Relaxed structures from a DFT study of these cases:
- tricarbonyl(trimethylenemethane)ruthenium adsorbed on a full inhibitor layer of methanethiol (bound by MeSH → CH3S* + ½ H2; 6.1 per nm²) on bare Cu(111)
- the reaction [CH3S]* + Ru(tmm)(CO)3 → [CH3S]Ru(tmm)(CO)2* + CO (Ru(tmm)(CO)3 = tricarbonyl(trimethylenemethane)ruthenium) at a full inhibitor layer of methanethiol (bound by MeSH → CH3S* + ½ H2; 6.1 per nm²) on bare Cu(111)
- tricarbonyl(trimethylenemethane)ruthenium adsorbed on a full inhibitor layer of methanethiol (bound by MeSH → CH3S* + ½ H2; 6.1 per nm²), less one molecule per cell, on bare Cu(111)
- the reaction [CH3S]* + Ru(tmm)(CO)3 → [CH3S]Ru(tmm)(CO)2* + CO (Ru(tmm)(CO)3 = tricarbonyl(trimethylenemethane)ruthenium) at a full inhibitor layer of methanethiol (bound by MeSH → CH3S* + ½ H2; 6.1 per nm²), less one molecule per cell, on bare Cu(111)
- the reaction Ru(tmm)(CO)3 → Ru(tmm)(CO)2* + CO* (Ru(tmm)(CO)3 = tricarbonyl(trimethylenemethane)ruthenium) at a full inhibitor layer of methanethiol (bound by MeSH → CH3S* + ½ H2; 6.1 per nm²), less one molecule per cell, on bare Cu(111)

They can include metastable forms and reference structures, such as a clean host or a free molecule. Learned potentials proposed many of the starting structures, and made any amorphous part.

A slab (C16Cu108H33O3RuS9), relaxed in r2SCAN+rVV10 with the first 54 atoms held:
170
Lattice="13.0813 0 0 -6.5407 11.3288 0 0 0 30" pbc="T T F"
Cu 2.907 0 6
Cu 7.267 0 6
Cu 11.628 0 6
Cu 0.727 1.259 6
Cu 5.087 1.259 6
Cu 9.448 1.259 6
Cu -1.454 2.518 6
Cu 2.907 2.518 6
Cu 7.267 2.518 6
Cu 0.727 3.776 6
Cu 5.087 3.776 6
Cu 9.448 3.776 6
Cu -1.454 5.035 6
Cu 2.907 5.035 6
Cu 7.267 5.035 6
Cu -3.634 6.294 6
Cu 0.727 6.294 6
Cu 5.087 6.294 6
Cu -1.454 7.553 6
Cu 2.907 7.553 6
Cu 7.267 7.553 6
Cu -3.634 8.811 6
Cu 0.727 8.811 6
Cu 5.087 8.811 6
Cu -5.814 10.07 6
Cu -1.453 10.07 6
Cu 2.907 10.07 6
Cu 1.454 0 8.056
Cu 5.814 0 8.056
Cu 10.174 0 8.056
Cu -0.727 1.259 8.056
Cu 3.634 1.259 8.056
Cu 7.994 1.259 8.056
Cu 1.454 2.518 8.056
Cu 5.814 2.518 8.056
Cu 10.174 2.518 8.056
Cu -0.727 3.776 8.056
Cu 3.634 3.776 8.056
Cu 7.994 3.776 8.056
Cu -2.907 5.035 8.056
Cu 1.454 5.035 8.056
Cu 5.814 5.035 8.056
Cu -0.727 6.294 8.056
Cu 3.634 6.294 8.056
Cu 7.994 6.294 8.056
Cu -2.907 7.553 8.056
Cu 1.454 7.553 8.056
Cu 5.814 7.553 8.056
Cu -5.087 8.811 8.056
Cu -0.727 8.811 8.056
Cu 3.634 8.811 8.056
Cu -2.907 10.07 8.056
Cu 1.454 10.07 8.056
Cu 5.814 10.07 8.056
Cu 6.521 1.237 10.118
Cu 10.886 1.248 10.138
Cu 2.184 1.257 10.107
Cu -0.013 2.507 10.083
Cu 4.363 2.517 10.08
Cu 8.723 2.497 10.08
Cu 2.165 3.764 10.116
Cu 6.528 3.769 10.109
Cu 10.887 3.768 10.13
Cu -0.013 5.027 10.136
Cu 4.367 5.036 10.099
Cu 8.706 5.014 10.115
Cu -2.176 6.273 10.08
Cu 2.168 6.283 10.083
Cu 6.546 6.292 10.078
Cu -0.014 7.546 10.135
Cu 4.347 7.543 10.121
Cu 8.713 7.551 10.114
Cu -2.198 8.791 10.115
Cu 2.166 8.802 10.135
Cu 6.546 8.811 10.096
Cu 0.002 10.049 10.081
Cu -4.356 10.069 10.08
Cu 4.346 10.058 10.081
Cu -2.196 11.324 10.113
Cu 2.162 11.323 10.129
Cu 6.523 11.321 10.117
Cu 0.768 1.225 12.105
Cu 2.942 2.509 12.146
Cu 7.254 2.501 12.088
Cu 11.605 2.508 12.146
Cu 2.954 5 12.092
Cu 5.124 6.294 12.146
Cu 9.438 6.28 12.088
Cu 5.144 8.786 12.102
Cu -5.775 10.073 12.13
Cu -1.465 10.057 12.086
Cu 2.882 10.071 12.139
Cu 2.899 0.013 12.181
Cu 7.201 0.022 12.173
Cu 5.057 1.215 12.165
Cu 9.399 1.238 12.193
Cu 0.748 3.762 12.171
Cu 5.09 3.795 12.165
Cu 9.388 3.794 12.166
Cu -1.496 5.013 12.19
Cu 7.246 4.989 12.155
Cu 0.708 6.288 12.151
Cu 2.929 7.543 12.172
Cu -1.516 7.577 12.165
Cu 7.274 7.574 12.155
Cu -3.662 8.776 12.177
Cu 0.681 8.793 12.199
Cu 5.104 11.306 12.177
S -0.074 2.51 13.91
S 2.124 6.276 13.907
S 4.279 10.018 13.911
S 4.507 2.544 13.986
S 9.341 2.561 14.041
S -1.586 6.341 14.035
S 6.683 6.304 13.965
S -4.09 10.055 14.022
S 0.667 10.119 14.049
H 9.413 5.381 14.847
H 7.281 1.635 14.942
H 7.227 3.418 14.91
H -1.392 9.185 14.95
H 6.882 9.198 14.898
H 2.524 3.561 14.962
H -3.666 7.163 14.993
H -1.411 10.97 14.997
C 7.851 2.547 15.11
C -3.073 6.256 15.105
H 4.772 7.292 15.094
C -5.544 10.031 15.147
C -0.801 10.079 15.145
H -6.082 10.975 15.064
H 2.542 1.788 15.189
C 3.141 2.698 15.209
H 4.728 5.505 15.16
C 5.362 6.387 15.244
H 11.241 0.643 15.293
H -0.017 4.502 15.284
C -0.348 3.477 15.444
H 2.272 8.211 15.359
C 4.151 11.041 15.432
C 1.834 7.218 15.457
H 0.757 7.29 15.608
H 3.094 11.245 15.6
H -1.417 3.458 15.659
H 8.206 2.575 16.141
H -2.713 6.175 16.13
H 3.606 2.833 16.186
H 0.217 2.996 16.239
H 5.862 6.411 16.213
H -5.152 9.909 16.157
H -0.419 10.053 16.167
H 2.304 6.659 16.268
H 4.57 10.458 16.253
O 5.705 1.535 17.29
O -2.833 8.634 17.371
O 1.035 1.086 17.613
C 4.893 0.937 17.829
C -2.874 9.657 17.88
C 2.016 0.671 18.032
Ru -2.948 11.303 18.853
C -1.561 10.704 20.508
C 3.588 1.343 20.628
H -1.427 9.634 20.599
H -0.661 11.304 20.563
H 4.457 1.987 20.686
C -3.957 10.479 20.676
H 2.632 1.815 20.816
H -3.877 9.403 20.772
H -4.936 10.901 20.865
C -2.801 11.281 20.927

A slab (C16Cu108H33O3RuS9), relaxed in r2SCAN+rVV10 with the first 54 atoms held:
170
Lattice="13.0813 0 0 -6.5407 11.3288 0 0 0 30" pbc="T T F"
Cu 2.907 0 6
Cu 7.267 0 6
Cu 11.628 0 6
Cu 0.727 1.259 6
Cu 5.087 1.259 6
Cu 9.448 1.259 6
Cu -1.454 2.518 6
Cu 2.907 2.518 6
Cu 7.267 2.518 6
Cu 0.727 3.776 6
Cu 5.087 3.776 6
Cu 9.448 3.776 6
Cu -1.454 5.035 6
Cu 2.907 5.035 6
Cu 7.267 5.035 6
Cu -3.634 6.294 6
Cu 0.727 6.294 6
Cu 5.087 6.294 6
Cu -1.454 7.553 6
Cu 2.907 7.553 6
Cu 7.267 7.553 6
Cu -3.634 8.811 6
Cu 0.727 8.811 6
Cu 5.087 8.811 6
Cu -5.814 10.07 6
Cu -1.453 10.07 6
Cu 2.907 10.07 6
Cu 1.454 0 8.056
Cu 5.814 0 8.056
Cu 10.174 0 8.056
Cu -0.727 1.259 8.056
Cu 3.634 1.259 8.056
Cu 7.994 1.259 8.056
Cu 1.454 2.518 8.056
Cu 5.814 2.518 8.056
Cu 10.174 2.518 8.056
Cu -0.727 3.776 8.056
Cu 3.634 3.776 8.056
Cu 7.994 3.776 8.056
Cu -2.907 5.035 8.056
Cu 1.454 5.035 8.056
Cu 5.814 5.035 8.056
Cu -0.727 6.294 8.056
Cu 3.634 6.294 8.056
Cu 7.994 6.294 8.056
Cu -2.907 7.553 8.056
Cu 1.454 7.553 8.056
Cu 5.814 7.553 8.056
Cu -5.087 8.811 8.056
Cu -0.727 8.811 8.056
Cu 3.634 8.811 8.056
Cu -2.907 10.07 8.056
Cu 1.454 10.07 8.056
Cu 5.814 10.07 8.056
Cu 8.722 -0.001 10.105
Cu 2.186 1.249 10.12
Cu 6.551 1.263 10.128
Cu 10.896 1.251 10.14
Cu -0.007 2.495 10.08
Cu 4.345 2.518 10.08
Cu 8.717 2.493 10.088
Cu -2.178 3.776 10.12
Cu 2.174 3.763 10.132
Cu 6.529 3.753 10.127
Cu -0.017 5.011 10.122
Cu 4.355 5.024 10.137
Cu 8.709 5.024 10.072
Cu -2.171 6.285 10.087
Cu 2.168 6.286 10.084
Cu 6.518 6.29 10.086
Cu 4.352 7.539 10.113
Cu -0.011 7.551 10.11
Cu 8.708 7.55 10.117
Cu -2.192 8.787 10.127
Cu 2.172 8.809 10.119
Cu 6.552 8.79 10.105
Cu -4.353 10.064 10.074
Cu -0.009 10.072 10.075
Cu 4.352 10.055 10.083
Cu -2.186 11.317 10.117
Cu 6.538 11.324 10.12
Cu 7.273 0.027 12.137
Cu 0.765 1.236 12.148
Cu 5.089 1.262 12.098
Cu 9.41 3.79 12.086
Cu 7.274 5.039 12.09
Cu 0.657 6.272 12.096
Cu 9.434 6.258 12.077
Cu 2.92 7.59 12.136
Cu 0.688 8.809 12.133
Cu 5.154 8.785 12.097
Cu -1.491 10.046 12.125
Cu -5.779 10.05 12.102
Cu 2.871 10.095 12.135
Cu 2.906 0.002 12.171
Cu 9.476 1.281 12.194
Cu 2.912 2.478 12.178
Cu 7.281 2.556 12.231
Cu 11.585 2.561 12.153
Cu 0.691 3.738 12.151
Cu 5.132 3.748 12.18
Cu -1.515 5.026 12.238
Cu 2.887 5.005 12.151
Cu 5.077 6.253 12.191
Cu 7.303 7.499 12.21
Cu -1.508 7.553 12.196
Cu -3.68 8.76 12.175
Cu 5.117 11.321 12.164
S 2.209 6.325 13.843
S -0.127 2.295 13.949
S 0.04 10.126 13.912
S 4.288 10.054 13.875
S 4.058 3.041 14.04
S -3.869 10.067 14.025
S 8.454 1.948 14.106
S -1.517 6.355 14.119
S 6.176 6.841 14.075
H 9.962 3.866 14.485
H 7.222 4.658 14.531
H 9.171 6.003 14.524
H -5.938 11.079 14.803
H 4.3 0.776 14.885
H 1.998 9.118 14.929
H 7.094 9.289 14.949
H 5.833 1.691 15.025
C -3.1 6.524 15.034
C 4.749 1.738 15.134
C 9.467 3.113 15.1
H 1.632 3.463 15.129
C 6.665 5.401 15.103
H -3.359 7.58 15.109
C -5.376 10.185 15.067
H 0.088 4.379 15.17
C 0.966 9.262 15.243
C 0.551 3.396 15.256
H 11.536 0.42 15.449
H 0.479 8.302 15.415
H 5.75 4.935 15.469
C 2.993 6.307 15.497
H 3.878 6.944 15.46
C 4.234 10.969 15.464
H 9.783 0.081 15.56
H 10.235 2.529 15.607
H 3.27 5.279 15.728
H 8.819 3.594 15.833
H 7.263 5.773 15.934
H -2.96 6.089 16.025
H 0.911 9.888 16.133
H -5.024 10.262 16.095
H 4.482 2.019 16.155
H 0.31 2.934 16.213
H 2.265 6.683 16.214
H -1.938 8.824 16.263
H 4.425 10.253 16.263
H -1.683 10.621 16.473
C -1.785 9.652 16.944
O 7.866 7.712 17.613
C -4.455 8.454 18.04
O 2.037 0.967 18.056
H -1.604 7.299 18.176
C -1.138 9.415 18.196
C -4.02 11.293 18.326
H 5.558 0.199 18.656
Ru -3.133 9.649 18.733
C -1.452 8.163 18.811
C -1.103 10.538 19.08
H -1.088 7.964 19.812
H -0.731 10.401 20.088
C -3.666 9.538 20.57
O -3.944 9.466 21.677

A slab (C9Cu108H27S9), relaxed in r2SCAN+rVV10 with the first 54 atoms held:
153
Lattice="13.0813 0 0 -6.5407 11.3288 0 0 0 25" pbc="T T F"
Cu 2.907 0 6
Cu 7.267 0 6
Cu 11.628 0 6
Cu 0.727 1.259 6
Cu 5.087 1.259 6
Cu 9.448 1.259 6
Cu -1.454 2.518 6
Cu 2.907 2.518 6
Cu 7.267 2.518 6
Cu 0.727 3.776 6
Cu 5.087 3.776 6
Cu 9.448 3.776 6
Cu -1.454 5.035 6
Cu 2.907 5.035 6
Cu 7.267 5.035 6
Cu -3.634 6.294 6
Cu 0.727 6.294 6
Cu 5.087 6.294 6
Cu -1.454 7.553 6
Cu 2.907 7.553 6
Cu 7.267 7.553 6
Cu -3.634 8.811 6
Cu 0.727 8.811 6
Cu 5.087 8.811 6
Cu -5.814 10.07 6
Cu -1.453 10.07 6
Cu 2.907 10.07 6
Cu 1.454 0 8.056
Cu 5.814 0 8.056
Cu 10.174 0 8.056
Cu -0.727 1.259 8.056
Cu 3.634 1.259 8.056
Cu 7.994 1.259 8.056
Cu 1.454 2.518 8.056
Cu 5.814 2.518 8.056
Cu 10.174 2.518 8.056
Cu -0.727 3.776 8.056
Cu 3.634 3.776 8.056
Cu 7.994 3.776 8.056
Cu -2.907 5.035 8.056
Cu 1.454 5.035 8.056
Cu 5.814 5.035 8.056
Cu -0.727 6.294 8.056
Cu 3.634 6.294 8.056
Cu 7.994 6.294 8.056
Cu -2.907 7.553 8.056
Cu 1.454 7.553 8.056
Cu 5.814 7.553 8.056
Cu -5.087 8.811 8.056
Cu -0.727 8.811 8.056
Cu 3.634 8.811 8.056
Cu -2.907 10.07 8.056
Cu 1.454 10.07 8.056
Cu 5.814 10.07 8.056
Cu 8.722 0 10.103
Cu 2.181 1.245 10.122
Cu 10.897 1.248 10.146
Cu 6.545 1.263 10.128
Cu -0.007 2.494 10.079
Cu 4.345 2.517 10.079
Cu 8.716 2.492 10.086
Cu -2.175 3.772 10.119
Cu 2.175 3.761 10.128
Cu 6.532 3.753 10.122
Cu -0.017 5.015 10.122
Cu 4.358 5.024 10.135
Cu 8.711 5.024 10.069
Cu -2.17 6.286 10.085
Cu 2.17 6.287 10.083
Cu 6.518 6.292 10.085
Cu 4.354 7.54 10.114
Cu -0.009 7.554 10.11
Cu 8.708 7.55 10.118
Cu -2.193 8.789 10.129
Cu 2.173 8.811 10.119
Cu 6.553 8.791 10.106
Cu -4.353 10.063 10.078
Cu -0.012 10.073 10.073
Cu 4.351 10.055 10.083
Cu -2.188 11.317 10.123
Cu 6.535 11.322 10.127
Cu 7.275 0.029 12.126
Cu 5.082 1.267 12.107
Cu 0.691 3.738 12.141
Cu 9.413 3.79 12.08
Cu 2.894 4.994 12.143
Cu 7.278 5.039 12.083
Cu 0.666 6.279 12.098
Cu 9.436 6.258 12.078
Cu 2.918 7.597 12.136
Cu 0.691 8.825 12.133
Cu 5.155 8.79 12.097
Cu -1.496 10.044 12.134
Cu -5.779 10.051 12.111
Cu 2.869 10.101 12.139
Cu 2.897 0 12.177
Cu 0.755 1.237 12.155
Cu 9.476 1.286 12.195
Cu 2.905 2.473 12.173
Cu 7.281 2.555 12.224
Cu 11.592 2.555 12.16
Cu 5.138 3.752 12.174
Cu -1.517 5.018 12.226
Cu 5.078 6.253 12.194
Cu 7.301 7.501 12.211
Cu -1.499 7.553 12.191
Cu -3.68 8.754 12.179
Cu 5.107 11.304 12.179
S 2.237 6.311 13.835
S 4.255 10.02 13.899
S -0.022 10.158 13.907
S -0.146 2.253 13.97
S 4.086 2.994 14.025
S -3.861 10.057 14.032
S 8.441 1.944 14.1
S -1.465 6.335 14.092
S 6.179 6.846 14.079
H 9.696 4.032 14.471
H 7.378 4.741 14.508
H 9.198 6.402 14.535
H 7.078 9.308 14.933
H -5.863 11.096 14.933
H 4.292 0.764 14.978
H 5.852 1.637 15.013
C 9.421 3.158 15.066
H 1.654 3.451 15.063
H 0.122 4.384 15.104
C 6.738 5.413 15.08
C -2.973 6.617 15.098
H 1.818 9.109 15.078
C -5.342 10.156 15.115
C 4.776 1.723 15.158
C 0.576 3.399 15.213
H 0.302 8.165 15.224
C 0.743 9.162 15.245
H 11.504 0.436 15.423
H 10.337 2.671 15.399
H 5.854 4.86 15.399
H -2.985 7.666 15.393
H 9.752 0.094 15.549
C 3.007 6.299 15.493
H 3.868 6.968 15.472
C 4.205 10.983 15.461
H 3.321 5.278 15.712
H 8.82 3.468 15.922
H 7.282 5.799 15.943
H -2.918 5.97 15.975
H -4.973 10.127 16.141
H 4.561 2.066 16.171
H 0.349 2.978 16.193
H 2.26 6.637 16.21
H 0.52 9.669 16.183
H 4.402 10.29 16.278

A slab (C16Cu108H33O3RuS9), relaxed in r2SCAN+rVV10 with the first 54 atoms held:
170
Lattice="13.0813 0 0 -6.5407 11.3288 0 0 0 30" pbc="T T F"
Cu 2.907 0 6
Cu 7.267 0 6
Cu 11.628 0 6
Cu 0.727 1.259 6
Cu 5.087 1.259 6
Cu 9.448 1.259 6
Cu -1.454 2.518 6
Cu 2.907 2.518 6
Cu 7.267 2.518 6
Cu 0.727 3.776 6
Cu 5.087 3.776 6
Cu 9.448 3.776 6
Cu -1.454 5.035 6
Cu 2.907 5.035 6
Cu 7.267 5.035 6
Cu -3.634 6.294 6
Cu 0.727 6.294 6
Cu 5.087 6.294 6
Cu -1.454 7.553 6
Cu 2.907 7.553 6
Cu 7.267 7.553 6
Cu -3.634 8.811 6
Cu 0.727 8.811 6
Cu 5.087 8.811 6
Cu -5.814 10.07 6
Cu -1.453 10.07 6
Cu 2.907 10.07 6
Cu 1.454 0 8.056
Cu 5.814 0 8.056
Cu 10.174 0 8.056
Cu -0.727 1.259 8.056
Cu 3.634 1.259 8.056
Cu 7.994 1.259 8.056
Cu 1.454 2.518 8.056
Cu 5.814 2.518 8.056
Cu 10.174 2.518 8.056
Cu -0.727 3.776 8.056
Cu 3.634 3.776 8.056
Cu 7.994 3.776 8.056
Cu -2.907 5.035 8.056
Cu 1.454 5.035 8.056
Cu 5.814 5.035 8.056
Cu -0.727 6.294 8.056
Cu 3.634 6.294 8.056
Cu 7.994 6.294 8.056
Cu -2.907 7.553 8.056
Cu 1.454 7.553 8.056
Cu 5.814 7.553 8.056
Cu -5.087 8.811 8.056
Cu -0.727 8.811 8.056
Cu 3.634 8.811 8.056
Cu -2.907 10.07 8.056
Cu 1.454 10.07 8.056
Cu 5.814 10.07 8.056
Cu 6.534 1.245 10.134
Cu 2.181 1.266 10.075
Cu 10.897 1.255 10.12
Cu -0.029 2.524 10.061
Cu 4.373 2.507 10.069
Cu 8.723 2.517 10.089
Cu 2.169 3.78 10.125
Cu 6.534 3.766 10.137
Cu 10.887 3.795 10.144
Cu 4.336 5.029 10.113
Cu 8.724 5.027 10.138
Cu -2.174 6.27 10.095
Cu 2.159 6.27 10.077
Cu 6.554 6.276 10.083
Cu -0.009 7.527 10.133
Cu 8.72 7.52 10.141
Cu 4.375 7.556 10.087
Cu -2.192 8.791 10.133
Cu 2.169 8.802 10.069
Cu -4.36 10.049 10.091
Cu -0.024 10.049 10.087
Cu 4.366 10.063 10.071
Cu -2.192 11.315 10.106
Cu 2.154 11.318 10.1
Cu 6.529 11.303 10.103
Cu -0.029 5.027 10.156
Cu 6.539 8.799 10.153
Cu 0.728 1.261 12.039
Cu 2.929 7.547 12.046
Cu 2.876 0.077 12.105
Cu 5.068 1.227 12.147
Cu 9.431 1.176 12.109
Cu 2.949 2.533 12.118
Cu 11.59 2.481 12.118
Cu 0.784 3.706 12.124
Cu 5.05 3.836 12.143
Cu 5.086 6.306 12.085
Cu 0.795 8.775 12.119
Cu 2.92 10.037 12.074
Cu -1.518 10.078 12.149
Cu 7.254 2.472 12.17
Cu 9.446 3.771 12.166
Cu 7.249 5.007 12.186
Cu 2.904 5.068 12.22
Cu -3.545 6.232 12.167
Cu 0.749 6.29 12.174
Cu -1.419 7.535 12.153
Cu 7.233 7.556 12.188
Cu -3.647 8.751 12.161
Cu 5.043 8.778 12.201
Cu -5.803 10.079 12.18
Cu 0.722 11.26 12.188
Cu 5.079 11.327 12.162
S 8.707 2.555 13.927
S -0.166 9.954 13.945
S -4.266 10.077 13.91
S 4.725 2.53 13.954
S -0.421 3.157 13.955
S -2.051 6.329 13.96
S 7.16 6.288 14.046
S 4.972 10.112 14.053
S 1.746 5.773 14.189
H 3.22 7.661 14.484
H 0.558 1.043 14.629
H 4.863 5.663 14.649
H 2.582 10.046 14.613
H 2.562 3.083 14.912
H 6.252 0.793 15.039
H 2.895 1.318 14.954
C 2.349 7.282 15.021
H 1.563 8.034 15.018
C -0.005 1.826 15.134
C 3.311 2.314 15.102
Cu -0.318 5.156 15.07
C 5.657 6.26 15.101
H -3.789 7.521 15.091
C 3.482 10.452 15.074
H 9.912 0.204 15.173
H 6.846 3.227 15.328
H 5.32 7.285 15.252
C -2.729 7.388 15.277
H -2.211 8.348 15.274
C 7.929 3.247 15.441
H 7.454 8.771 15.417
C -0.078 11.108 15.372
H 12.14 1.416 15.513
C -5.083 9.71 15.514
H 8.286 4.267 15.56
H -5.777 10.511 15.757
H 0.918 11.043 15.808
H 0.583 2.251 15.948
H 2.64 7.028 16.042
H 3.698 2.421 16.115
H 5.941 5.813 16.055
H 3.637 9.991 16.051
H -0.822 10.779 16.098
H -2.586 6.88 16.231
H 8.25 2.63 16.278
H -4.302 9.631 16.27
O 10.71 3.817 16.499
C -1.412 4.476 16.503
O -0.014 8.354 17.055
C -0.051 7.223 17.242
O 2.75 4.6 17.298
C 1.642 4.884 17.386
Ru -0.145 5.404 17.801
H -2.822 5.116 18.765
H -1.394 3.065 18.869
C -1.962 5.685 19.097
C -0.578 3.695 19.199
H -2.145 6.715 19.378
H 0.31 3.187 19.556
C -0.867 4.998 19.706
C 0.29 5.816 19.926
H 0.149 6.853 20.205
H 1.199 5.348 20.283

A slab (C16Cu108H33O3RuS9), relaxed in r2SCAN+rVV10 with the first 54 atoms held:
170
Lattice="13.0813 0 0 -6.5407 11.3288 0 0 0 30" pbc="T T F"
Cu 2.907 0 6
Cu 7.267 0 6
Cu 11.628 0 6
Cu 0.727 1.259 6
Cu 5.087 1.259 6
Cu 9.448 1.259 6
Cu -1.454 2.518 6
Cu 2.907 2.518 6
Cu 7.267 2.518 6
Cu 0.727 3.776 6
Cu 5.087 3.776 6
Cu 9.448 3.776 6
Cu -1.454 5.035 6
Cu 2.907 5.035 6
Cu 7.267 5.035 6
Cu -3.634 6.294 6
Cu 0.727 6.294 6
Cu 5.087 6.294 6
Cu -1.454 7.553 6
Cu 2.907 7.553 6
Cu 7.267 7.553 6
Cu -3.634 8.811 6
Cu 0.727 8.811 6
Cu 5.087 8.811 6
Cu -5.814 10.07 6
Cu -1.453 10.07 6
Cu 2.907 10.07 6
Cu 1.454 0 8.056
Cu 5.814 0 8.056
Cu 10.174 0 8.056
Cu -0.727 1.259 8.056
Cu 3.634 1.259 8.056
Cu 7.994 1.259 8.056
Cu 1.454 2.518 8.056
Cu 5.814 2.518 8.056
Cu 10.174 2.518 8.056
Cu -0.727 3.776 8.056
Cu 3.634 3.776 8.056
Cu 7.994 3.776 8.056
Cu -2.907 5.035 8.056
Cu 1.454 5.035 8.056
Cu 5.814 5.035 8.056
Cu -0.727 6.294 8.056
Cu 3.634 6.294 8.056
Cu 7.994 6.294 8.056
Cu -2.907 7.553 8.056
Cu 1.454 7.553 8.056
Cu 5.814 7.553 8.056
Cu -5.087 8.811 8.056
Cu -0.727 8.811 8.056
Cu 3.634 8.811 8.056
Cu -2.907 10.07 8.056
Cu 1.454 10.07 8.056
Cu 5.814 10.07 8.056
Cu 8.711 0.004 10.15
Cu 6.528 1.223 10.099
Cu 2.184 1.256 10.081
Cu 10.893 1.283 10.146
Cu -0.019 2.527 10.066
Cu 4.37 2.498 10.084
Cu 8.717 2.509 10.067
Cu 2.165 3.758 10.112
Cu 6.524 3.787 10.113
Cu 10.887 3.793 10.139
Cu 4.345 5.018 10.098
Cu 8.713 5.023 10.136
Cu -2.18 6.265 10.083
Cu 2.177 6.279 10.088
Cu 6.544 6.291 10.077
Cu -0.005 7.517 10.101
Cu 8.717 7.515 10.13
Cu 4.345 7.556 10.104
Cu -2.188 8.786 10.125
Cu 2.187 8.816 10.102
Cu 6.539 8.791 10.149
Cu -4.359 10.042 10.088
Cu -0.003 10.045 10.088
Cu 4.365 10.074 10.08
Cu -2.195 11.293 10.113
Cu 6.523 11.299 10.108
Cu -0.027 5.029 10.157
Cu 0.723 1.254 12.037
Cu 2.885 0.037 12.121
Cu 5.088 1.196 12.127
Cu 2.931 2.481 12.149
Cu 7.218 2.49 12.053
Cu 0.794 3.728 12.138
Cu 9.366 3.723 12.131
Cu 2.919 4.999 12.136
Cu 5.082 6.291 12.064
Cu -1.401 7.495 12.112
Cu -3.644 8.734 12.149
Cu 0.757 8.769 12.092
Cu 2.943 10.086 12.145
Cu 11.619 0.067 12.157
Cu 9.408 1.267 12.195
Cu -1.414 2.579 12.158
Cu 5.085 3.81 12.162
Cu 7.235 5.006 12.179
Cu -3.567 6.213 12.164
Cu 0.773 6.261 12.158
Cu 7.24 7.534 12.198
Cu 2.919 7.599 12.162
Cu 5.083 8.775 12.156
Cu -1.482 10.024 12.162
Cu -5.807 10.076 12.173
Cu 0.728 11.324 12.204
S 4.35 2.617 13.944
S -2.07 6.301 13.895
S -4.26 10.019 13.922
S 2.27 6.366 13.952
S -0.11 10.117 13.958
S 4.6 10.075 13.96
S -0.244 3.31 14.088
Cu -2.343 4.12 14.129
S 7.233 6.247 14.076
S 9.314 2.418 14.192
H 0.911 1.234 14.569
H 7.03 1.897 14.764
H 5.048 5.434 14.796
H 7.342 3.646 14.916
H 5.163 7.205 14.936
H 12.269 1.152 15.027
C 0.081 1.776 15.028
H -2.682 8.307 15.047
C 7.742 2.649 15.101
H 2.492 3.716 15.08
C 5.693 6.264 15.081
H 0.522 7.553 15.148
H 2.624 9.175 15.051
H 2.665 10.96 15.123
H 5.094 0.408 15.18
C 3.255 10.048 15.216
C 1.095 6.645 15.341
C -2.582 7.267 15.35
H 7.445 8.622 15.319
C 3.296 3.05 15.39
H 0.433 5.782 15.411
C -5.254 9.638 15.419
H 7 10.341 15.493
C -0.886 10.845 15.458
H -3.539 6.893 15.711
H 2.894 2.122 15.795
H -1.552 10.102 15.892
H 0.344 2.064 16.046
H 3.93 3.535 16.132
H 5.992 6.16 16.126
H -1.808 7.163 16.111
H 7.945 2.514 16.165
H 1.689 6.75 16.25
H 3.732 9.997 16.195
H -0.091 11.093 16.162
H -4.595 9.719 16.284
H 9.779 4.143 16.588
H 10.073 1.679 16.821
C 10.537 4.266 17.354
H -2.176 5.273 17.503
C 10.797 1.875 17.603
C -1.681 3.17 17.668
H 11.373 1.021 17.942
O 7.08 2.808 18.785
C -0.822 3.383 18.791
C 8.199 2.952 18.987
H -0.423 4.375 18.963
H -0.223 2.557 19.155
Ru 10.072 3.188 19.27
C 9.935 4.736 20.386
C 10.255 1.899 20.67
O -3.2 5.683 21.025
O 10.404 1.108 21.483
